Relaxed structures from a DFT study of XeF2 adsorbed on bare Pt(111)

They can include metastable forms and reference structures, such as a clean host or a free molecule. Learned potentials proposed many of the starting structures, and made any amorphous part.

A slab (F2Pt64Xe), relaxed in r2SCAN+rVV10 with the first 32 atoms held:
67
Lattice="11.1024 0 0 -5.5512 9.615 0 0 0 28" pbc="T T F"
Pt 0 1.603 5
Pt 2.776 1.603 5
Pt 5.551 1.603 5
Pt 8.327 1.603 5
Pt -1.388 4.006 5
Pt 1.388 4.006 5
Pt 4.163 4.006 5
Pt 6.939 4.006 5
Pt -2.776 6.41 5
Pt 0 6.41 5
Pt 2.776 6.41 5
Pt 5.551 6.41 5
Pt -4.163 8.814 5
Pt -1.388 8.814 5
Pt 1.388 8.814 5
Pt 4.163 8.814 5
Pt 1.388 0.801 7.266
Pt 4.163 0.801 7.266
Pt 6.939 0.801 7.266
Pt 9.715 0.801 7.266
Pt 0 3.205 7.266
Pt 2.776 3.205 7.266
Pt 5.551 3.205 7.266
Pt 8.327 3.205 7.266
Pt -1.388 5.609 7.266
Pt 1.388 5.609 7.266
Pt 4.163 5.609 7.266
Pt 6.939 5.609 7.266
Pt -2.776 8.012 7.266
Pt 0 8.012 7.266
Pt 2.776 8.012 7.266
Pt 5.551 8.012 7.266
Pt 2.77 0.002 9.508
Pt 5.549 0 9.507
Pt 8.322 0 9.51
Pt 11.096 -0.001 9.507
Pt 1.383 2.403 9.509
Pt 4.159 2.403 9.509
Pt 6.935 2.402 9.507
Pt 9.709 2.401 9.505
Pt -0.003 4.806 9.508
Pt 2.771 4.809 9.511
Pt 5.545 4.807 9.51
Pt 8.322 4.811 9.515
Pt -1.394 7.21 9.513
Pt 1.384 7.213 9.507
Pt 4.158 7.213 9.508
Pt 6.938 7.209 9.518
Pt -0.011 1.604 11.791
Pt 2.765 1.607 11.792
Pt 5.541 1.603 11.792
Pt 8.316 1.602 11.791
Pt -1.392 3.995 11.783
Pt 1.38 4.004 11.794
Pt 4.149 4.005 11.793
Pt 6.92 3.996 11.786
Pt -2.8 6.412 11.799
Pt 0 6.41 11.781
Pt 2.765 6.411 11.795
Pt 5.525 6.41 11.789
Pt -4.181 8.828 11.787
Pt -1.395 8.827 11.783
Pt 1.378 8.816 11.793
Pt 4.15 8.815 11.792
F -2.633 6.396 14.191
Xe -0.807 6.346 15.158
F 0.936 6.298 16.122

A slab (F2Pt64Xe), relaxed in r2SCAN+rVV10 with the first 32 atoms held:
67
Lattice="11.1024 0 0 -5.5512 9.615 0 0 0 28" pbc="T T F"
Pt 0 1.603 5
Pt 2.776 1.603 5
Pt 5.551 1.603 5
Pt 8.327 1.603 5
Pt -1.388 4.006 5
Pt 1.388 4.006 5
Pt 4.163 4.006 5
Pt 6.939 4.006 5
Pt -2.776 6.41 5
Pt 0 6.41 5
Pt 2.776 6.41 5
Pt 5.551 6.41 5
Pt -4.163 8.814 5
Pt -1.388 8.814 5
Pt 1.388 8.814 5
Pt 4.163 8.814 5
Pt 1.388 0.801 7.266
Pt 4.163 0.801 7.266
Pt 6.939 0.801 7.266
Pt 9.715 0.801 7.266
Pt 0 3.205 7.266
Pt 2.776 3.205 7.266
Pt 5.551 3.205 7.266
Pt 8.327 3.205 7.266
Pt -1.388 5.609 7.266
Pt 1.388 5.609 7.266
Pt 4.163 5.609 7.266
Pt 6.939 5.609 7.266
Pt -2.776 8.012 7.266
Pt 0 8.012 7.266
Pt 2.776 8.012 7.266
Pt 5.551 8.012 7.266
Pt 2.771 -0.001 9.508
Pt 1.384 2.401 9.509
Pt 4.16 2.401 9.51
Pt 6.936 2.4 9.507
Pt 9.709 2.4 9.506
Pt -0.003 4.803 9.508
Pt 2.772 4.806 9.51
Pt 5.546 4.804 9.51
Pt 8.323 4.809 9.516
Pt -1.393 7.208 9.512
Pt 1.385 7.211 9.507
Pt 4.159 7.21 9.507
Pt 6.938 7.207 9.516
Pt -0.001 9.612 9.506
Pt 2.772 9.613 9.51
Pt 5.545 9.612 9.507
Pt -0.009 1.597 11.791
Pt 2.767 1.6 11.793
Pt 5.543 1.597 11.793
Pt 8.318 1.595 11.791
Pt -1.389 3.99 11.786
Pt 1.382 3.999 11.793
Pt 4.151 3.999 11.793
Pt 6.922 3.989 11.787
Pt -2.794 6.399 11.798
Pt 0.003 6.402 11.782
Pt 2.767 6.405 11.793
Pt 5.528 6.404 11.787
Pt -4.177 8.82 11.786
Pt -1.393 8.82 11.782
Pt 1.38 8.809 11.793
Pt 4.153 8.81 11.791
F -2.703 6.453 14.194
Xe -1.162 7.389 15.202
F 0.31 8.283 16.205

A slab (F2Pt64Xe), relaxed in r2SCAN+rVV10 with the first 32 atoms held:
67
Lattice="11.1024 0 0 -5.5512 9.615 0 0 0 28" pbc="T T F"
Pt 0 1.603 5
Pt 2.776 1.603 5
Pt 5.551 1.603 5
Pt 8.327 1.603 5
Pt -1.388 4.006 5
Pt 1.388 4.006 5
Pt 4.163 4.006 5
Pt 6.939 4.006 5
Pt -2.776 6.41 5
Pt 0 6.41 5
Pt 2.776 6.41 5
Pt 5.551 6.41 5
Pt -4.163 8.814 5
Pt -1.388 8.814 5
Pt 1.388 8.814 5
Pt 4.163 8.814 5
Pt 1.388 0.801 7.266
Pt 4.163 0.801 7.266
Pt 6.939 0.801 7.266
Pt 9.715 0.801 7.266
Pt 0 3.205 7.266
Pt 2.776 3.205 7.266
Pt 5.551 3.205 7.266
Pt 8.327 3.205 7.266
Pt -1.388 5.609 7.266
Pt 1.388 5.609 7.266
Pt 4.163 5.609 7.266
Pt 6.939 5.609 7.266
Pt -2.776 8.012 7.266
Pt 0 8.012 7.266
Pt 2.776 8.012 7.266
Pt 5.551 8.012 7.266
Pt 0.003 0.005 9.507
Pt 2.777 0.006 9.505
Pt 5.557 0.002 9.514
Pt 8.325 0.001 9.518
Pt -1.383 2.407 9.507
Pt 1.39 2.407 9.51
Pt 4.165 2.407 9.507
Pt 6.943 2.409 9.51
Pt -2.772 4.81 9.51
Pt 0.004 4.809 9.506
Pt 2.777 4.809 9.507
Pt 5.553 4.811 9.509
Pt -4.161 7.215 9.509
Pt -1.387 7.214 9.508
Pt 1.39 7.217 9.513
Pt 4.168 7.215 9.509
Pt 0.009 1.612 11.792
Pt 2.781 1.611 11.791
Pt 5.553 1.622 11.785
Pt 8.341 1.624 11.789
Pt -1.381 4.014 11.794
Pt 1.396 4.012 11.793
Pt 4.17 4.014 11.792
Pt 6.946 4.018 11.793
Pt -2.772 6.416 11.794
Pt 0.001 6.409 11.781
Pt 2.792 6.409 11.784
Pt 5.561 6.416 11.792
Pt -4.156 8.822 11.792
Pt -1.394 8.823 11.782
Pt 1.403 8.832 11.799
Pt 4.185 8.821 11.788
F 1.301 8.697 14.196
Xe 0.198 7.241 15.159
F -0.858 5.85 16.121

A slab (F2Pt64Xe), relaxed in r2SCAN+rVV10 with the first 32 atoms held:
67
Lattice="11.1024 0 0 -5.5512 9.615 0 0 0 28" pbc="T T F"
Pt 0 1.603 5
Pt 2.776 1.603 5
Pt 5.551 1.603 5
Pt 8.327 1.603 5
Pt -1.388 4.006 5
Pt 1.388 4.006 5
Pt 4.163 4.006 5
Pt 6.939 4.006 5
Pt -2.776 6.41 5
Pt 0 6.41 5
Pt 2.776 6.41 5
Pt 5.551 6.41 5
Pt -4.163 8.814 5
Pt -1.388 8.814 5
Pt 1.388 8.814 5
Pt 4.163 8.814 5
Pt 1.388 0.801 7.266
Pt 4.163 0.801 7.266
Pt 6.939 0.801 7.266
Pt 9.715 0.801 7.266
Pt 0 3.205 7.266
Pt 2.776 3.205 7.266
Pt 5.551 3.205 7.266
Pt 8.327 3.205 7.266
Pt -1.388 5.609 7.266
Pt 1.388 5.609 7.266
Pt 4.163 5.609 7.266
Pt 6.939 5.609 7.266
Pt -2.776 8.012 7.266
Pt 0 8.012 7.266
Pt 2.776 8.012 7.266
Pt 5.551 8.012 7.266
Pt 8.329 0 9.498
Pt -1.383 2.401 9.498
Pt 1.387 2.403 9.495
Pt 4.16 2.413 9.526
Pt 6.941 2.402 9.502
Pt -2.774 4.81 9.497
Pt 0 4.819 9.527
Pt 5.543 4.803 9.532
Pt -4.162 7.215 9.49
Pt -1.376 7.209 9.528
Pt 1.383 7.198 9.544
Pt 4.156 7.212 9.507
Pt -5.547 9.613 9.503
Pt -2.775 9.612 9.493
Pt -0.001 9.613 9.494
Pt 2.788 4.812 9.551
Pt -0.001 1.597 11.792
Pt 2.763 1.579 11.776
Pt 5.564 1.584 11.771
Pt 8.332 1.605 11.792
Pt -1.399 3.979 11.778
Pt 1.371 3.977 11.765
Pt 4.18 3.987 11.847
Pt 6.965 4.005 11.775
Pt -2.796 6.414 11.773
Pt -0.02 6.41 11.847
Pt 2.792 6.438 11.824
Pt 5.579 6.431 11.77
Pt -4.164 8.818 11.794
Pt -1.4 8.832 11.776
Pt 1.398 8.848 11.773
Pt 4.176 8.838 11.782
F 4.218 3.91 13.8
F -0.109 6.395 13.8
Xe 2.967 6.729 14.794

A slab (F2Pt64Xe), relaxed in rev-vdW-DF2 with the first 32 atoms held:
67
Lattice="11.1835 0 0 -5.5917 9.6852 0 0 0 28.2044" pbc="T T F"
Pt 0 1.615 5.037
Pt 2.796 1.615 5.037
Pt 5.591 1.615 5.037
Pt 8.388 1.615 5.037
Pt -1.398 4.035 5.037
Pt 1.398 4.035 5.037
Pt 4.193 4.035 5.037
Pt 6.99 4.035 5.037
Pt -2.796 6.457 5.037
Pt 0 6.457 5.037
Pt 2.796 6.457 5.037
Pt 5.592 6.457 5.037
Pt -4.193 8.878 5.037
Pt -1.398 8.878 5.037
Pt 1.398 8.878 5.037
Pt 4.193 8.878 5.037
Pt 1.398 0.807 7.319
Pt 4.193 0.807 7.319
Pt 6.99 0.807 7.319
Pt 9.786 0.807 7.319
Pt 0 3.228 7.319
Pt 2.796 3.228 7.319
Pt 5.592 3.228 7.319
Pt 8.388 3.228 7.319
Pt -1.398 5.65 7.319
Pt 1.398 5.65 7.319
Pt 4.193 5.65 7.319
Pt 6.99 5.65 7.319
Pt -2.796 8.07 7.319
Pt 0 8.07 7.319
Pt 2.796 8.07 7.319
Pt 5.592 8.07 7.319
Pt 2.791 0.001 9.577
Pt 5.59 -0.001 9.574
Pt 8.384 -0.001 9.579
Pt 1.393 2.421 9.578
Pt 4.19 2.42 9.578
Pt 6.987 2.42 9.575
Pt 9.78 2.419 9.574
Pt -0.003 4.841 9.577
Pt 2.792 4.843 9.579
Pt 5.586 4.842 9.578
Pt 8.383 4.847 9.587
Pt -4.192 7.26 9.591
Pt -1.405 7.262 9.584
Pt 1.394 7.265 9.575
Pt 4.19 7.265 9.576
Pt 5.586 9.684 9.575
Pt -0.01 1.614 11.874
Pt 2.787 1.617 11.875
Pt 5.583 1.613 11.874
Pt 8.379 1.612 11.874
Pt -1.399 4.022 11.864
Pt 1.391 4.033 11.876
Pt 4.181 4.033 11.875
Pt 6.971 4.022 11.867
Pt -2.818 6.457 11.892
Pt 0.003 6.455 11.864
Pt 2.785 6.457 11.876
Pt 5.564 6.455 11.871
Pt -4.211 8.893 11.868
Pt -1.403 8.891 11.863
Pt 1.39 8.879 11.875
Pt 4.182 8.879 11.874
F -2.696 6.455 14.211
Xe -0.929 6.555 15.41
F 0.734 6.651 16.586

A slab (F2Pt64Xe), relaxed in vdW-DF2 with the first 32 atoms held:
67
Lattice="11.6431 0 0 -5.8215 10.0832 0 0 0 29.3636" pbc="T T F"
Pt 0 1.681 5.243
Pt 2.911 1.681 5.243
Pt 5.821 1.681 5.243
Pt 8.732 1.681 5.243
Pt -1.456 4.201 5.243
Pt 1.456 4.201 5.243
Pt 4.366 4.201 5.243
Pt 7.277 4.201 5.243
Pt -2.911 6.722 5.243
Pt 0 6.722 5.243
Pt 2.911 6.722 5.243
Pt 5.821 6.722 5.243
Pt -4.366 9.243 5.243
Pt -1.456 9.243 5.243
Pt 1.456 9.243 5.243
Pt 4.366 9.243 5.243
Pt 1.456 0.84 7.62
Pt 4.366 0.84 7.62
Pt 7.277 0.84 7.62
Pt 10.188 0.84 7.62
Pt 0 3.361 7.62
Pt 2.911 3.361 7.62
Pt 5.821 3.361 7.62
Pt 8.732 3.361 7.62
Pt -1.456 5.882 7.62
Pt 1.456 5.882 7.62
Pt 4.366 5.882 7.62
Pt 7.277 5.882 7.62
Pt -2.911 8.402 7.62
Pt 0 8.402 7.62
Pt 2.911 8.402 7.62
Pt 5.821 8.402 7.62
Pt -1.456 2.521 9.954
Pt 1.45 2.52 9.96
Pt 4.366 2.514 9.963
Pt 7.281 2.512 9.955
Pt 2.907 5.041 9.963
Pt 5.821 5.04 9.96
Pt -2.91 5.053 10.002
Pt 0 5.06 10.003
Pt -4.346 7.554 9.994
Pt 1.428 7.552 9.994
Pt 4.358 7.565 9.95
Pt -2.907 10.073 9.96
Pt 0 10.073 9.956
Pt 2.906 10.074 9.963
Pt 5.817 10.078 9.957
Pt -1.455 7.532 10.056
Pt -1.441 4.14 12.342
Pt 7.255 4.149 12.339
Pt 5.774 6.716 12.336
Pt -4.393 9.278 12.345
Pt -1.444 9.28 12.345
Pt 0 1.667 12.373
Pt 2.912 1.68 12.366
Pt 5.819 1.672 12.367
Pt 8.733 1.663 12.37
Pt 1.468 4.167 12.358
Pt 4.361 4.186 12.363
Pt -2.935 6.722 12.426
Pt 2.931 6.718 12.356
Pt 4.363 9.243 12.373
Pt 1.473 9.254 12.36
Pt 0.053 6.712 12.527
F -3.041 6.693 14.438
Xe 0.169 6.708 15.332
F 0.254 6.708 17.56

A slab (F2Pt64Xe), relaxed in rev-vdW-DF2 with the first 32 atoms held:
67
Lattice="11.1835 0 0 -5.5917 9.6852 0 0 0 28.2044" pbc="T T F"
Pt 0 1.615 5.037
Pt 2.796 1.615 5.037
Pt 5.591 1.615 5.037
Pt 8.388 1.615 5.037
Pt -1.398 4.035 5.037
Pt 1.398 4.035 5.037
Pt 4.193 4.035 5.037
Pt 6.99 4.035 5.037
Pt -2.796 6.457 5.037
Pt 0 6.457 5.037
Pt 2.796 6.457 5.037
Pt 5.592 6.457 5.037
Pt -4.193 8.878 5.037
Pt -1.398 8.878 5.037
Pt 1.398 8.878 5.037
Pt 4.193 8.878 5.037
Pt 1.398 0.807 7.319
Pt 4.193 0.807 7.319
Pt 6.99 0.807 7.319
Pt 9.786 0.807 7.319
Pt 0 3.228 7.319
Pt 2.796 3.228 7.319
Pt 5.592 3.228 7.319
Pt 8.388 3.228 7.319
Pt -1.398 5.65 7.319
Pt 1.398 5.65 7.319
Pt 4.193 5.65 7.319
Pt 6.99 5.65 7.319
Pt -2.796 8.07 7.319
Pt 0 8.07 7.319
Pt 2.796 8.07 7.319
Pt 5.592 8.07 7.319
Pt 8.39 0 9.567
Pt -1.394 2.419 9.567
Pt 1.397 2.42 9.564
Pt 4.191 2.432 9.595
Pt 6.992 2.42 9.571
Pt -2.795 4.845 9.566
Pt 2.808 4.846 9.616
Pt 5.583 4.838 9.601
Pt -0.001 4.854 9.594
Pt -4.192 7.267 9.56
Pt -1.386 7.26 9.598
Pt 1.392 7.252 9.609
Pt 4.188 7.266 9.573
Pt -5.588 9.684 9.573
Pt -2.795 9.682 9.562
Pt -0.002 9.683 9.563
Pt 1.383 4.006 11.845
Pt -0.002 1.608 11.875
Pt 2.782 1.59 11.858
Pt 5.606 1.595 11.854
Pt 8.394 1.615 11.875
Pt -1.409 4.008 11.86
Pt 4.208 4.018 11.927
Pt 7.016 4.032 11.857
Pt -2.817 6.46 11.855
Pt -0.017 6.456 11.927
Pt 2.814 6.486 11.898
Pt 5.616 6.478 11.852
Pt -4.195 8.881 11.876
Pt -1.41 8.897 11.858
Pt 1.409 8.909 11.855
Pt 4.205 8.899 11.866
F 4.232 3.959 13.902
F -0.081 6.437 13.901
Xe 3.022 6.839 14.937

A slab (F2Pt64Xe), relaxed in vdW-DF2 with the first 32 atoms held:
67
Lattice="11.6431 0 0 -5.8215 10.0832 0 0 0 29.3636" pbc="T T F"
Pt 0 1.681 5.243
Pt 2.911 1.681 5.243
Pt 5.821 1.681 5.243
Pt 8.732 1.681 5.243
Pt -1.456 4.201 5.243
Pt 1.456 4.201 5.243
Pt 4.366 4.201 5.243
Pt 7.277 4.201 5.243
Pt -2.911 6.722 5.243
Pt 0 6.722 5.243
Pt 2.911 6.722 5.243
Pt 5.821 6.722 5.243
Pt -4.366 9.243 5.243
Pt -1.456 9.243 5.243
Pt 1.456 9.243 5.243
Pt 4.366 9.243 5.243
Pt 1.456 0.84 7.62
Pt 4.366 0.84 7.62
Pt 7.277 0.84 7.62
Pt 10.188 0.84 7.62
Pt 0 3.361 7.62
Pt 2.911 3.361 7.62
Pt 5.821 3.361 7.62
Pt 8.732 3.361 7.62
Pt -1.456 5.882 7.62
Pt 1.456 5.882 7.62
Pt 4.366 5.882 7.62
Pt 7.277 5.882 7.62
Pt -2.911 8.402 7.62
Pt 0 8.402 7.62
Pt 2.911 8.402 7.62
Pt 5.821 8.402 7.62
Pt -4.361 7.564 9.946
Pt -2.908 10.079 9.949
Pt -1.45 2.52 9.955
Pt 1.452 2.519 9.951
Pt 4.362 2.539 10
Pt 7.279 2.52 9.961
Pt -2.911 5.046 9.955
Pt 2.924 5.04 10.012
Pt 5.805 5.034 10.003
Pt 0 5.061 9.993
Pt 1.442 7.548 10.003
Pt -1.436 7.554 10.006
Pt 4.361 7.566 9.955
Pt -5.817 10.081 9.965
Pt -0.004 10.082 9.952
Pt 2.913 10.082 9.954
Pt 5.843 1.65 12.345
Pt 1.426 4.155 12.325
Pt 7.316 4.199 12.347
Pt -2.948 6.731 12.35
Pt 5.849 6.762 12.342
Pt 1.478 9.288 12.346
Pt 2.885 1.643 12.35
Pt -0.008 1.666 12.377
Pt 8.741 1.681 12.375
Pt -1.474 4.158 12.352
Pt 4.381 4.183 12.432
Pt -0.023 6.725 12.436
Pt 2.938 6.775 12.355
Pt -4.372 9.25 12.378
Pt -1.478 9.272 12.352
Pt 4.38 9.27 12.367
F 4.383 4.169 14.445
F -0.029 6.702 14.449
Xe 3.155 7.125 15.782
